Relaxed structures from a DFT study of Cl on C's site in B4C (Cm)

They can include metastable forms and reference structures, such as a clean host or a free molecule. Learned potentials proposed many of the starting structures, and made any amorphous part.

A periodic cell (B252C62Cl, charge +3), relaxed in r2SCAN:
315
Lattice="1.4589 0 13.2618 -10.6971 -8.391 -4.4211 10.6971 -8.391 4.4211" pbc="T T T"
B -8.342 -9.299 -3.134
B -8.341 -7.482 -3.134
B -5.417 -9.727 -2.074
B -5.407 -7.038 -2.093
B -9.052 -8.392 -1.842
B -4.513 -11.17 -1.614
B -4.51 -5.605 -1.62
B -6.308 -11.176 -1.515
B -6.308 -5.598 -1.529
C -5.296 -8.371 -1.205
B -2.199 -11.217 -0.877
B -2.199 -5.565 -0.879
Cl -7.997 -8.402 -0.408
C -3.534 -11.198 -0.342
C -3.534 -5.588 -0.343
B -4.11 -8.405 -0.116
C -2.648 -13.983 -0.029
C -2.513 -8.384 -0.008
C -2.646 -2.799 -0.029
B -5.723 -8.253 0.243
B 0.844 -15.335 0.479
B -3.496 -12.556 0.524
B 0.873 -12.621 0.517
B -3.414 -9.874 0.528
B 0.885 -9.75 0.527
B 0.888 -7.031 0.527
B -3.392 -6.911 0.529
B -3.493 -4.228 0.523
B 0.875 -4.161 0.52
B 0.844 -1.448 0.48
B -7.904 -9.935 0.597
B -7.914 -6.865 0.584
B -2.013 -14.879 1.329
B -1.992 -13.083 1.346
B 2.385 -12.092 1.342
B -6.376 -10.292 1.312
B 2.391 -10.291 1.344
B -6.385 -6.508 1.276
B 2.393 -6.49 1.345
B 2.387 -4.688 1.345
B -1.99 -3.699 1.345
B -2.013 -1.903 1.329
B -0.612 -15.868 1.39
B -0.569 -12.095 1.431
B -0.545 -10.284 1.444
B -4.879 -9.295 1.417
B -1.945 -9.305 1.359
B -1.933 -7.479 1.365
B -0.538 -6.497 1.447
B -0.567 -4.688 1.434
B -0.612 -0.915 1.39
B -4.838 -7.481 1.453
B 0.884 -15.326 2.222
B 0.884 -1.458 2.223
B -3.43 -12.566 2.273
B 0.943 -12.605 2.265
B 5.319 -12.567 2.276
B -7.821 -9.777 2.302
B -3.39 -9.829 2.286
B 0.96 -9.766 2.278
B 5.324 -9.813 2.27
B -7.824 -7.016 2.297
B 0.963 -7.016 2.279
B 5.324 -6.967 2.271
B -3.372 -6.946 2.291
B -3.427 -4.215 2.273
B 0.945 -4.177 2.268
B 5.319 -4.209 2.282
B -2.561 -13.986 2.789
B 1.829 -11.191 2.79
B -2.528 -8.391 2.81
B 6.196 -8.39 2.789
B 1.831 -5.592 2.792
B -2.559 -2.796 2.789
B 0.032 -11.188 2.911
B -4.318 -8.392 2.93
B 4.4 -8.391 2.904
B 0.035 -5.595 2.913
C 1.051 -13.988 3.086
C -3.301 -11.187 3.102
C 5.456 -11.191 3.093
C -7.689 -8.393 3.087
C 1.086 -8.391 3.102
C -3.294 -5.59 3.105
C 5.455 -5.587 3.094
C 1.054 -2.794 3.09
B -0.297 -13.965 3.565
B -4.632 -11.224 3.617
B 4.113 -11.162 3.558
B -9.029 -8.395 3.607
B -0.248 -8.391 3.597
B 8.466 -8.391 3.553
B -4.624 -5.556 3.62
B 4.113 -5.617 3.562
B -0.294 -2.817 3.568
C -1.622 -13.982 4.087
C -5.981 -11.189 4.082
C 2.777 -11.181 4.08
C -1.594 -8.392 4.093
C 7.139 -8.392 4.083
C -5.977 -5.598 4.076
C 2.777 -5.604 4.083
C -1.62 -2.801 4.086
B 1.892 -13.931 4.41
C 3.67 -13.944 4.373
B -2.426 -11.184 4.43
C -0.695 -11.186 4.402
B 6.319 -11.189 4.414
B -6.804 -8.393 4.414
C -5.07 -8.392 4.396
B 1.949 -8.392 4.425
C 3.681 -8.392 4.4
B -2.421 -5.598 4.433
C -0.693 -5.598 4.404
B 6.317 -5.594 4.416
B 1.893 -2.855 4.418
C 3.675 -2.835 4.389
B 2.816 -12.524 4.939
B -5.931 -9.83 4.943
B 2.82 -9.824 4.949
B 7.182 -9.752 4.941
B -5.93 -6.955 4.941
B 7.181 -7.031 4.941
B 2.816 -4.262 4.946
B -1.563 -12.621 4.954
B -1.556 -9.751 4.954
B -1.555 -7.033 4.955
B 2.82 -6.961 4.95
B -1.56 -4.161 4.954
B 4.346 -13.079 5.745
B -0.059 -15.883 5.759
B -0.055 -12.075 5.776
B 5.761 -12.098 5.846
B -0.049 -10.281 5.772
B -7.381 -9.303 5.84
B -4.423 -9.292 5.768
B 4.329 -9.292 5.768
B -7.381 -7.48 5.839
B -4.423 -7.491 5.767
B 4.329 -7.492 5.769
B -0.049 -6.504 5.774
B -0.055 -4.71 5.776
B 4.339 -3.712 5.76
B -0.057 -0.902 5.76
B 1.34 -14.864 5.876
B 1.369 -13.053 5.864
B -3.004 -12.089 5.862
B -3.002 -10.274 5.86
B 5.745 -10.284 5.851
B 1.376 -9.301 5.858
B 1.376 -7.486 5.859
B -3.001 -6.508 5.86
B 5.745 -6.5 5.852
B -3.003 -4.693 5.862
B 5.757 -4.687 5.85
B 1.367 -3.735 5.868
B 1.341 -1.926 5.88
B -1.49 -12.603 6.703
B 2.912 -12.562 6.692
B -5.863 -9.814 6.691
B -1.488 -9.759 6.704
B 2.895 -9.816 6.696
B 7.261 -9.766 6.69
B -5.863 -6.968 6.689
B -1.488 -7.024 6.704
B 2.894 -6.972 6.698
B 7.26 -7.017 6.691
B -1.489 -4.178 6.703
B 2.902 -4.231 6.7
B 3.791 -13.999 7.212
B -0.613 -11.179 7.221
B -4.991 -8.391 7.214
B 3.77 -8.393 7.217
B -0.613 -5.604 7.221
B 3.782 -2.798 7.219
B 1.968 -13.974 7.333
B -2.411 -11.175 7.339
B 6.343 -11.189 7.325
B -6.791 -8.391 7.301
B 1.971 -8.395 7.329
B 10.631 -8.392 7.277
B -2.41 -5.606 7.337
B 6.342 -5.594 7.326
B 1.965 -2.817 7.339
C -1.361 -13.984 7.514
C -5.728 -11.178 7.526
C 3.026 -11.199 7.517
C -1.363 -8.392 7.536
C 7.391 -8.392 7.515
C -5.729 -5.602 7.522
C 3.023 -5.594 7.524
C -1.36 -2.799 7.515
B 1.684 -11.171 8.008
B -2.707 -8.392 8.012
B 6.049 -8.39 7.997
B 1.681 -5.614 8.011
C 0.342 -11.181 8.503
C -4.051 -8.39 8.512
C 4.715 -8.392 8.509
C 0.339 -5.601 8.505
B -0.494 -13.977 8.835
C 1.245 -13.978 8.814
C -3.137 -11.165 8.838
B 3.894 -11.19 8.842
C 5.624 -11.189 8.816
C -7.53 -8.391 8.776
C 1.246 -8.392 8.816
B 8.253 -8.392 8.84
C 9.984 -8.392 8.801
B -4.865 -5.607 8.849
C -3.136 -5.611 8.832
B 3.893 -5.595 8.846
C 5.624 -5.593 8.819
B -0.494 -2.806 8.837
C 1.243 -2.808 8.818
B -4.866 -11.17 8.856
B -0.49 -8.391 8.853
B 0.379 -15.414 9.36
B -3.994 -12.61 9.377
B 4.763 -12.621 9.368
B 0.386 -12.541 9.361
B 0.388 -9.825 9.369
B 4.766 -9.753 9.367
B 9.131 -9.83 9.363
B -4.001 -9.727 9.399
B -3.998 -7.047 9.39
B 0.389 -6.958 9.369
B 4.766 -7.03 9.37
B 9.13 -6.954 9.363
B -3.993 -4.167 9.371
B 0.384 -4.242 9.363
B 4.763 -4.162 9.372
B 0.379 -1.369 9.361
B 1.892 -14.883 10.177
B 1.896 -13.082 10.179
B -2.487 -12.063 10.196
B 6.275 -12.094 10.185
B -2.496 -10.255 10.221
B 6.275 -10.293 10.186
B 1.908 -9.293 10.176
B 1.909 -7.49 10.176
B -2.492 -6.518 10.212
B 6.276 -6.49 10.188
B -2.486 -4.712 10.192
B 6.274 -4.689 10.188
B 1.895 -3.702 10.181
B 1.892 -1.901 10.178
B -1.064 -14.885 10.268
B -1.063 -13.062 10.271
B 3.32 -12.099 10.275
B -5.448 -10.258 10.293
B 3.324 -10.283 10.273
B -1.05 -9.296 10.294
B 7.692 -9.302 10.274
B -1.049 -7.483 10.292
B 7.691 -7.482 10.275
B -5.446 -6.518 10.285
B 3.325 -6.501 10.276
B 3.319 -4.685 10.278
B -1.063 -3.718 10.272
B -1.064 -1.897 10.269
B 0.453 -15.402 11.101
B 0.46 -12.559 11.108
B 4.838 -12.615 11.117
B 0.481 -9.815 11.112
B 4.842 -9.768 11.115
B 9.208 -9.816 11.113
B 0.482 -6.966 11.112
B 4.842 -7.014 11.117
B 9.208 -6.967 11.113
B 0.46 -4.223 11.11
B 4.838 -4.167 11.121
B 0.453 -1.38 11.103
B 1.329 -13.981 11.62
B 5.715 -11.194 11.634
B 1.369 -8.391 11.623
B 10.084 -8.392 11.626
B 5.716 -5.588 11.637
B 1.329 -2.802 11.621
B -0.467 -13.981 11.739
B 3.918 -11.191 11.746
B -0.402 -8.389 11.737
B 8.287 -8.392 11.744
B 3.92 -5.593 11.749
B -0.466 -2.801 11.74
C 0.607 -11.185 11.938
C 4.975 -8.392 11.935
C 0.608 -5.596 11.94
B 3.62 -13.968 12.399
B 7.996 -11.193 12.421
B 3.636 -8.391 12.418
B 7.995 -5.585 12.423
B 3.62 -2.814 12.401
C 2.279 -13.975 12.904
C 6.658 -11.197 12.928
C 2.298 -8.391 12.926
C 11.023 -8.392 12.923
C 6.659 -5.58 12.933
C 2.279 -2.809 12.905
C 3.196 -11.188 13.238
C 7.57 -8.39 13.236
C 3.198 -5.594 13.24
B 1.466 -11.185 13.262
B 5.838 -8.39 13.259
B 1.468 -5.597 13.264
B 6.708 -9.829 13.785
B 6.709 -6.951 13.786
B 8.218 -9.291 14.603
B 8.217 -7.489 14.604
B 5.259 -13.084 14.696
B 5.267 -9.3 14.693
B 5.267 -7.481 14.694
B 5.259 -3.693 14.704
C 11.267 -8.39 16.332
B 12.128 -8.392 17.646

A periodic cell (B252C62Cl, charge +1), relaxed in r2SCAN:
315
Lattice="1.4589 0 13.2618 -10.6971 -8.391 -4.4211 10.6971 -8.391 4.4211" pbc="T T T"
B -8.318 -9.297 -3.115
B -8.319 -7.48 -3.112
B -5.363 -9.747 -2.135
B -5.363 -7.053 -2.112
B -8.973 -8.389 -1.775
B -4.501 -11.198 -1.641
B -4.495 -5.598 -1.632
B -6.291 -11.175 -1.51
B -6.285 -5.613 -1.51
C -5.055 -8.41 -1.373
B -2.249 -11.14 -0.803
B -2.214 -5.63 -0.841
B -3.686 -8.488 -0.62
Cl -7.723 -8.397 -0.428
C -3.603 -11.18 -0.312
C -3.559 -5.607 -0.326
C -2.31 -8.163 -0.093
C -2.656 -13.978 -0.025
B -0.019 -11.177 -0.006
B -0.003 -5.596 0.001
C -2.65 -2.805 -0.024
B -4.997 -8.575 0.192
B 0.86 -15.334 0.506
B -3.521 -12.552 0.531
B 0.86 -12.614 0.52
B 0.859 -9.742 0.515
B -3.532 -6.994 0.505
B 0.877 -7.024 0.525
B -3.51 -4.24 0.527
B 0.872 -4.159 0.523
B 0.861 -1.442 0.504
B -7.862 -9.929 0.625
B -3.753 -9.832 0.559
B -7.845 -6.86 0.607
B -2.006 -14.878 1.339
B -2.006 -13.079 1.344
B 2.374 -12.088 1.345
B 2.371 -10.284 1.339
B -2.026 -9.276 1.311
B -1.941 -7.479 1.341
B 2.388 -6.488 1.345
B 2.385 -4.686 1.348
B -1.997 -3.702 1.345
B -2.003 -1.903 1.339
B -0.589 -15.866 1.42
B -0.585 -12.09 1.428
B -0.598 -10.274 1.424
B -6.354 -6.444 1.401
B -0.57 -4.686 1.435
B -0.588 -0.911 1.419
B -6.417 -10.343 1.484
B -4.997 -7.482 1.517
B -0.55 -6.493 1.459
B -5.109 -9.332 1.645
B -3.443 -9.81 2.248
B 0.921 -15.33 2.253
B -3.439 -12.561 2.278
B 0.931 -12.598 2.268
B 5.32 -12.568 2.278
B -7.854 -9.791 2.339
B 0.931 -9.757 2.265
B 5.317 -9.815 2.274
B -7.813 -7.003 2.314
B -3.437 -6.979 2.255
B 0.958 -7.012 2.275
B 5.32 -6.969 2.273
B -3.434 -4.222 2.274
B 0.945 -4.173 2.273
B 5.319 -4.219 2.273
B 0.922 -1.445 2.252
B -2.561 -13.983 2.789
B 1.808 -11.18 2.787
B -2.566 -8.384 2.781
B 6.192 -8.392 2.791
B 1.828 -5.591 2.793
B -2.559 -2.8 2.789
B 0.008 -11.177 2.899
B 4.397 -8.392 2.902
B 0.032 -5.593 2.91
B -4.373 -8.399 2.956
C 1.064 -13.979 3.098
C -3.313 -11.179 3.092
C 5.451 -11.191 3.101
C -7.694 -8.389 3.115
C 1.068 -8.387 3.098
C -3.307 -5.604 3.09
C 5.451 -5.594 3.098
C 1.069 -2.793 3.099
B -0.284 -13.963 3.575
B -4.659 -11.183 3.575
B 4.104 -11.178 3.561
B -9.032 -8.384 3.619
B -0.28 -8.39 3.563
B 8.472 -8.389 3.567
B -4.645 -5.595 3.579
B 4.109 -5.603 3.567
B -0.281 -2.815 3.572
C -1.616 -13.982 4.083
C -5.993 -11.195 4.104
C 2.766 -11.182 4.072
C -1.619 -8.391 4.074
C 7.138 -8.392 4.083
C -5.982 -5.591 4.096
C 2.774 -5.598 4.085
C -1.613 -2.799 4.082
B 1.92 -13.944 4.42
C 3.698 -13.949 4.412
B -2.442 -11.182 4.417
C -0.708 -11.184 4.393
B 6.317 -11.19 4.423
B -6.81 -8.391 4.437
C -5.07 -8.387 4.431
B 1.94 -8.392 4.416
C 3.675 -8.392 4.391
B -2.438 -5.6 4.415
C -0.703 -5.595 4.395
B 6.309 -5.597 4.425
B 1.912 -2.842 4.429
C 3.686 -2.835 4.428
B -1.566 -12.617 4.944
B 2.816 -12.523 4.949
B 2.817 -9.824 4.938
B 7.189 -9.753 4.944
B -1.567 -9.747 4.941
B -1.565 -7.034 4.941
B 2.818 -6.961 4.941
B 7.186 -7.031 4.945
B -1.569 -4.163 4.943
B -5.941 -9.829 4.962
B -5.939 -6.952 4.96
B 2.811 -4.259 4.959
B -0.05 -15.885 5.762
B 4.324 -13.052 5.787
B -0.061 -12.078 5.763
B -0.055 -10.282 5.761
B -4.432 -9.291 5.783
B 1.373 -9.301 5.845
B 4.327 -9.293 5.759
B -4.432 -7.489 5.784
B 1.373 -7.484 5.848
B 4.327 -7.495 5.761
B -0.055 -6.5 5.763
B -0.068 -4.704 5.761
B 4.31 -3.726 5.805
B -0.057 -0.901 5.762
B 1.361 -14.877 5.865
B 1.363 -13.056 5.86
B -3.007 -12.092 5.852
B 5.751 -12.087 5.862
B -3.008 -10.276 5.856
B 5.75 -10.277 5.855
B -7.386 -9.299 5.862
B -7.386 -7.478 5.861
B -3.008 -6.505 5.854
B 5.747 -6.509 5.857
B -3.009 -4.69 5.851
B 5.74 -4.698 5.871
B 1.35 -3.733 5.865
B 1.343 -1.911 5.874
B -1.491 -12.607 6.693
B 2.878 -12.543 6.705
B -5.868 -9.813 6.708
B -1.491 -9.761 6.692
B 2.892 -9.813 6.686
B 7.266 -9.766 6.694
B -5.868 -6.965 6.707
B -1.492 -7.018 6.692
B 2.892 -6.976 6.689
B 7.265 -7.018 6.694
B -1.496 -4.173 6.692
B 2.86 -4.248 6.716
B 3.755 -13.958 7.244
B -0.616 -11.182 7.209
B -4.992 -8.389 7.228
B 3.769 -8.395 7.205
B -0.62 -5.594 7.207
B 1.955 -13.966 7.34
B -2.412 -11.187 7.323
B 6.346 -11.188 7.328
B -6.79 -8.389 7.324
B 1.975 -8.396 7.305
B 10.681 -8.389 7.312
B -2.414 -5.596 7.325
B 6.346 -5.597 7.331
B 3.713 -2.844 7.278
B 1.926 -2.828 7.352
C -1.36 -13.983 7.517
C -5.732 -11.189 7.529
C 3.018 -11.177 7.527
C -1.356 -8.389 7.519
C 7.4 -8.392 7.518
C -5.734 -5.592 7.532
C 3.022 -5.617 7.531
C -1.365 -2.797 7.519
B 1.675 -11.172 8.006
B -2.696 -8.39 8.007
B 6.055 -8.393 7.989
B 1.678 -5.6 7.997
C 0.334 -11.186 8.497
C -4.036 -8.392 8.508
C 4.719 -8.393 8.497
C 0.336 -5.575 8.483
B -0.496 -13.979 8.844
C 1.235 -13.975 8.824
B -4.859 -11.181 8.849
C -3.125 -11.189 8.818
B 3.899 -11.189 8.841
C 5.628 -11.193 8.819
C -7.518 -8.388 8.802
B -0.463 -8.384 8.823
C 1.277 -8.389 8.785
B 8.261 -8.391 8.842
C 9.993 -8.392 8.814
C -3.129 -5.596 8.822
B 3.907 -5.595 8.841
C 5.634 -5.59 8.821
B -0.504 -2.799 8.848
C 1.221 -2.804 8.829
B -4.861 -5.603 8.854
B 0.423 -6.942 9.328
B 0.376 -15.414 9.372
B -3.993 -12.622 9.367
B 4.765 -12.623 9.377
B 0.376 -12.538 9.369
B 0.405 -9.818 9.351
B 4.774 -9.754 9.362
B 9.133 -9.831 9.365
B -3.975 -9.75 9.375
B -3.978 -7.039 9.385
B 4.781 -7.029 9.361
B 9.137 -6.952 9.365
B -3.995 -4.163 9.371
B 0.374 -4.234 9.37
B 4.769 -4.161 9.38
B 0.372 -1.363 9.372
B 1.951 -7.485 10.124
B 1.887 -14.877 10.19
B 1.887 -13.072 10.191
B -2.482 -12.09 10.182
B 6.272 -12.09 10.192
B -2.465 -10.287 10.182
B 6.277 -10.291 10.187
B 1.934 -9.29 10.153
B -1.005 -7.457 10.244
B -2.465 -6.49 10.186
B 6.282 -6.491 10.188
B -2.484 -4.692 10.188
B 6.275 -4.692 10.193
B 1.889 -3.699 10.188
B 1.885 -1.896 10.188
B -1.065 -14.888 10.277
B -1.066 -13.073 10.275
B 3.318 -12.092 10.276
B -5.424 -10.264 10.287
B 3.335 -10.28 10.263
B -1.017 -9.281 10.257
B 7.695 -9.3 10.275
B 7.698 -7.481 10.275
B -5.422 -6.52 10.292
B 3.348 -6.502 10.257
B 3.321 -4.689 10.275
B -1.066 -3.706 10.281
B -1.068 -1.89 10.28
B 0.45 -15.398 11.117
B 4.833 -12.607 11.124
B 0.442 -12.546 11.119
B 0.495 -9.789 11.099
B 4.843 -9.763 11.111
B 9.209 -9.815 11.116
B 4.847 -7.018 11.111
B 9.213 -6.966 11.115
B 0.55 -6.931 11.053
B 0.453 -4.217 11.12
B 4.836 -4.175 11.124
B 0.45 -1.374 11.116
B 1.323 -13.972 11.632
B 5.71 -11.186 11.637
B 1.436 -8.368 11.568
B 10.087 -8.391 11.632
B 5.714 -5.596 11.637
B 1.327 -2.796 11.631
B -0.473 -13.975 11.747
B 3.912 -11.18 11.745
B 8.29 -8.391 11.746
B -0.29 -8.304 11.691
B 3.917 -5.6 11.746
B -0.47 -2.799 11.749
C 0.55 -11.162 11.944
C 4.982 -8.391 11.933
C 0.592 -5.593 11.933
B 3.617 -13.968 12.414
B 7.99 -11.195 12.423
B 3.647 -8.387 12.424
B 7.995 -5.587 12.422
B 3.619 -2.808 12.412
C 2.275 -13.975 12.917
C 6.653 -11.192 12.93
C 2.307 -8.379 12.917
C 11.018 -8.389 12.932
C 6.658 -5.593 12.928
C 2.279 -2.8 12.917
C 3.179 -11.182 13.233
C 7.569 -8.391 13.239
C 3.193 -5.591 13.239
B 5.838 -8.391 13.261
B 6.704 -9.829 13.788
B 6.708 -6.955 13.787
B 8.212 -9.292 14.608
B 8.215 -7.491 14.608
B 5.259 -13.085 14.703
B 5.258 -9.299 14.693
B 5.264 -7.481 14.694
B 5.263 -3.696 14.7
C 11.275 -8.386 16.357
B 12.143 -8.388 17.673

A periodic cell (B252C62Cl, charge -1, atomic moments summing to 1.2 μB), relaxed in r2SCAN:
315
Lattice="1.4589 0 13.2618 -10.6971 -8.391 -4.4211 10.6971 -8.391 4.4211" pbc="T T T"
B -8.312 -9.302 -3.111
B -8.319 -7.487 -3.116
B -5.301 -9.724 -2.11
B -5.347 -7.032 -2.118
B -8.956 -8.394 -1.769
B -4.47 -11.203 -1.61
B -4.514 -5.568 -1.611
B -6.268 -11.162 -1.505
B -6.299 -5.61 -1.514
C -4.958 -8.363 -1.375
B -3.417 -8.119 -0.78
B -2.247 -10.704 -0.719
B -2.394 -6.085 -0.627
Cl -7.665 -8.391 -0.439
C -3.605 -11.255 -0.285
C -2.348 -9.207 -0.256
C -3.688 -5.496 -0.272
C -2.653 -13.993 -0.015
B -0.066 -5.622 -0.004
C -2.664 -2.792 -0.006
B -0.011 -0.008 -0.002
B -4.786 -8.327 0.145
B 0.858 -15.342 0.51
B -3.52 -12.575 0.517
B 0.852 -12.612 0.516
B -3.668 -9.876 0.52
B 0.855 -9.769 0.523
B 0.839 -7.035 0.527
B -3.597 -6.906 0.523
B -3.542 -4.195 0.537
B 0.851 -4.181 0.519
B 0.861 -1.453 0.514
B -7.838 -9.924 0.617
B -7.843 -6.857 0.615
B -2.008 -14.89 1.349
B -2.007 -13.093 1.346
B 2.372 -12.099 1.34
B 2.375 -10.298 1.341
B -1.935 -9.242 1.305
B 2.365 -6.496 1.341
B 2.373 -4.69 1.345
B -0.586 -15.875 1.429
B -0.588 -12.101 1.431
B -6.354 -10.33 1.421
B -2.026 -7.377 1.414
B -6.374 -6.434 1.435
B -0.587 -4.677 1.437
B -2.015 -3.692 1.35
B -2.01 -1.894 1.351
B -0.584 -0.916 1.432
B -0.572 -10.29 1.478
B -5.002 -9.288 1.507
B -0.586 -6.478 1.478
B -5.026 -7.426 1.55
B 0.928 -15.34 2.257
B -3.438 -12.573 2.274
B 0.936 -12.612 2.266
B 5.305 -12.563 2.276
B -7.817 -9.786 2.325
B -3.432 -9.803 2.264
B 0.948 -9.777 2.274
B 5.309 -9.814 2.277
B -7.824 -6.998 2.323
B 0.939 -7.016 2.278
B 5.311 -6.971 2.274
B -3.474 -6.941 2.296
B -3.45 -4.195 2.285
B 0.937 -4.176 2.27
B 5.322 -4.215 2.284
B 0.93 -1.45 2.261
B -2.566 -13.992 2.794
B 1.82 -11.198 2.789
B -2.572 -8.364 2.768
B 6.184 -8.393 2.794
B 1.817 -5.593 2.791
B -2.567 -2.787 2.797
B 0.025 -11.202 2.907
B -4.37 -8.383 2.944
B 4.389 -8.392 2.901
B 0.025 -5.586 2.915
C 1.067 -13.99 3.1
C -3.307 -11.191 3.094
C 5.443 -11.183 3.107
C -7.695 -8.392 3.113
C 1.065 -8.397 3.096
C -3.319 -5.556 3.119
C 5.45 -5.6 3.104
C 1.071 -2.799 3.106
B -0.292 -8.4 3.536
B -0.285 -13.965 3.566
B -4.644 -11.178 3.573
B 4.101 -11.185 3.567
B -9.031 -8.401 3.626
B 8.469 -8.397 3.571
B -4.662 -5.607 3.573
B 4.107 -5.599 3.563
B -0.282 -2.822 3.571
C -1.614 -13.993 4.086
C -5.982 -11.2 4.102
C 2.765 -11.186 4.084
C -1.62 -8.396 4.07
C 7.134 -8.391 4.082
C -5.998 -5.595 4.102
C 2.771 -5.598 4.08
C -1.613 -2.797 4.087
B 1.916 -13.947 4.426
C 3.691 -13.943 4.423
B -2.445 -11.194 4.415
C -0.708 -11.195 4.393
B 6.299 -11.161 4.441
B -6.815 -8.401 4.44
C -5.079 -8.397 4.423
B 1.933 -8.392 4.414
C 3.672 -8.39 4.391
B -2.442 -5.587 4.423
C -0.705 -5.592 4.399
B 6.311 -5.616 4.434
B 1.925 -2.839 4.428
C 3.707 -2.835 4.424
B -1.573 -12.628 4.944
B -1.57 -9.756 4.933
B 2.816 -9.823 4.94
B -1.57 -7.033 4.932
B 2.816 -6.96 4.94
B 2.808 -12.526 4.958
B -5.943 -9.837 4.962
B 7.184 -9.74 4.955
B -5.95 -6.96 4.96
B 7.186 -7.04 4.953
B 2.819 -4.259 4.958
B -1.565 -4.16 4.952
B -0.052 -15.888 5.775
B 4.314 -13.041 5.803
B -0.071 -12.087 5.758
B -0.059 -10.291 5.758
B -4.433 -9.297 5.779
B 1.371 -9.303 5.846
B 4.322 -9.283 5.763
B -4.435 -7.494 5.778
B 1.37 -7.482 5.844
B 4.323 -7.493 5.765
B -0.059 -6.498 5.76
B -0.062 -4.702 5.77
B 4.329 -3.732 5.798
B -0.05 -0.904 5.775
B 1.357 -14.882 5.87
B 1.351 -13.061 5.863
B -3.013 -12.103 5.854
B 5.733 -12.052 5.886
B -3.011 -10.287 5.851
B 5.743 -10.251 5.871
B -7.393 -9.321 5.867
B -7.393 -7.492 5.864
B -3.011 -6.503 5.852
B 5.746 -6.522 5.866
B -3.007 -4.686 5.86
B 5.748 -4.717 5.871
B 1.364 -3.727 5.868
B 1.363 -1.909 5.874
B -1.498 -12.617 6.693
B 2.863 -12.542 6.712
B -5.868 -9.821 6.708
B -1.497 -9.772 6.681
B 2.892 -9.81 6.685
B 7.261 -9.751 6.706
B -5.872 -6.975 6.705
B -1.497 -7.022 6.681
B 2.889 -6.971 6.686
B 7.261 -7.024 6.705
B -1.493 -4.177 6.701
B 2.878 -4.242 6.714
B -0.622 -11.197 7.199
B -4.987 -8.396 7.228
B 3.765 -8.391 7.205
B -0.622 -5.603 7.21
B 1.939 -13.97 7.35
B 3.731 -13.951 7.26
B -2.417 -11.195 7.323
B 6.338 -11.169 7.34
B -6.79 -8.4 7.324
B 1.98 -8.389 7.3
B 10.693 -8.394 7.323
B -2.418 -5.597 7.327
B 6.339 -5.603 7.336
B 3.752 -2.828 7.254
B 1.95 -2.826 7.358
C -1.368 -13.991 7.526
C -5.741 -11.192 7.539
C 3.026 -11.17 7.527
C -1.358 -8.396 7.492
C 7.404 -8.388 7.538
C -5.743 -5.599 7.528
C 3.009 -5.611 7.534
C -1.366 -2.805 7.533
B 1.68 -11.197 7.989
B -2.687 -8.393 8.013
B 6.054 -8.39 7.989
B 1.665 -5.616 8.016
C 0.34 -11.23 8.464
C -4.029 -8.392 8.511
C 4.715 -8.395 8.497
C 0.323 -5.6 8.496
C 1.226 -13.99 8.832
C -3.132 -11.204 8.819
B 3.902 -11.188 8.843
C 5.63 -11.186 8.828
C -7.517 -8.398 8.802
B -0.453 -8.407 8.784
C 1.285 -8.401 8.765
C 10 -8.396 8.826
C -3.139 -5.587 8.818
C 5.621 -5.602 8.828
C 1.224 -2.831 8.847
B -0.5 -13.992 8.853
B -4.861 -11.181 8.86
B 8.266 -8.394 8.854
B -4.871 -5.604 8.852
B 3.889 -5.604 8.85
B -0.502 -2.821 8.863
B 0.443 -9.85 9.289
B 0.41 -6.976 9.335
B 0.373 -15.429 9.379
B -3.996 -12.624 9.377
B 0.369 -12.556 9.379
B 4.762 -12.626 9.377
B -3.963 -9.751 9.388
B 4.775 -9.754 9.368
B 9.14 -9.834 9.376
B -3.975 -7.033 9.385
B 4.767 -7.039 9.372
B 9.139 -6.956 9.375
B 0.353 -4.27 9.402
B -4.006 -4.162 9.371
B 4.756 -4.167 9.381
B 0.371 -1.388 9.386
B 1.942 -9.302 10.117
B 1.881 -14.889 10.195
B 1.873 -13.08 10.2
B -2.481 -12.107 10.192
B 6.271 -12.09 10.194
B -2.446 -10.319 10.17
B 6.274 -10.292 10.198
B -0.993 -9.357 10.165
B -1.03 -7.506 10.206
B 1.917 -7.498 10.158
B -2.468 -6.48 10.175
B 6.269 -6.5 10.2
B -2.497 -4.69 10.191
B 6.264 -4.701 10.196
B 1.854 -3.752 10.229
B 1.876 -1.937 10.207
B -1.07 -14.902 10.281
B -1.069 -13.088 10.284
B 3.313 -12.097 10.275
B -5.404 -10.254 10.303
B 3.339 -10.282 10.261
B 7.698 -9.306 10.283
B 7.696 -7.487 10.284
B -5.425 -6.524 10.293
B 3.325 -6.515 10.274
B 3.307 -4.703 10.286
B -1.085 -3.721 10.294
B -1.075 -1.906 10.289
B 0.563 -9.889 11.001
B 0.445 -15.414 11.123
B 4.829 -12.613 11.121
B 0.424 -12.547 11.145
B 4.834 -9.769 11.12
B 9.211 -9.823 11.127
B 0.492 -7.002 11.081
B 4.832 -7.024 11.123
B 9.21 -6.973 11.126
B 4.825 -4.179 11.128
B 0.44 -1.404 11.131
B 0.372 -4.304 11.182
B 1.312 -13.983 11.633
B 5.703 -11.191 11.639
B -0.4 -8.499 11.595
B 1.369 -8.43 11.575
B 10.086 -8.4 11.646
B 5.701 -5.601 11.643
B 3.904 -11.19 11.746
B 1.295 -2.845 11.651
B -0.482 -13.982 11.754
B 8.287 -8.397 11.753
B 3.9 -5.606 11.752
B -0.495 -2.828 11.767
C 0.522 -11.185 11.921
C 4.951 -8.397 11.947
C 0.423 -5.703 12.003
B 3.609 -13.973 12.417
B 7.988 -11.206 12.438
B 3.606 -8.399 12.427
B 7.988 -5.586 12.437
B 3.609 -2.821 12.422
C 2.269 -13.985 12.92
C 6.646 -11.191 12.93
C 2.264 -8.404 12.919
C 11.021 -8.41 12.945
C 6.647 -5.596 12.933
C 2.267 -2.813 12.924
B 1.412 -11.184 13.236
C 3.174 -11.194 13.234
C 7.561 -8.397 13.243
C 3.16 -5.601 13.234
B 5.824 -8.395 13.264
B 6.697 -9.832 13.791
B 6.698 -6.959 13.79
B 8.206 -9.298 14.614
B 8.207 -7.498 14.611
B 5.25 -13.09 14.7
B 5.253 -9.304 14.695
B 5.25 -7.485 14.693
B 5.263 -3.693 14.711
C 11.274 -8.408 16.366
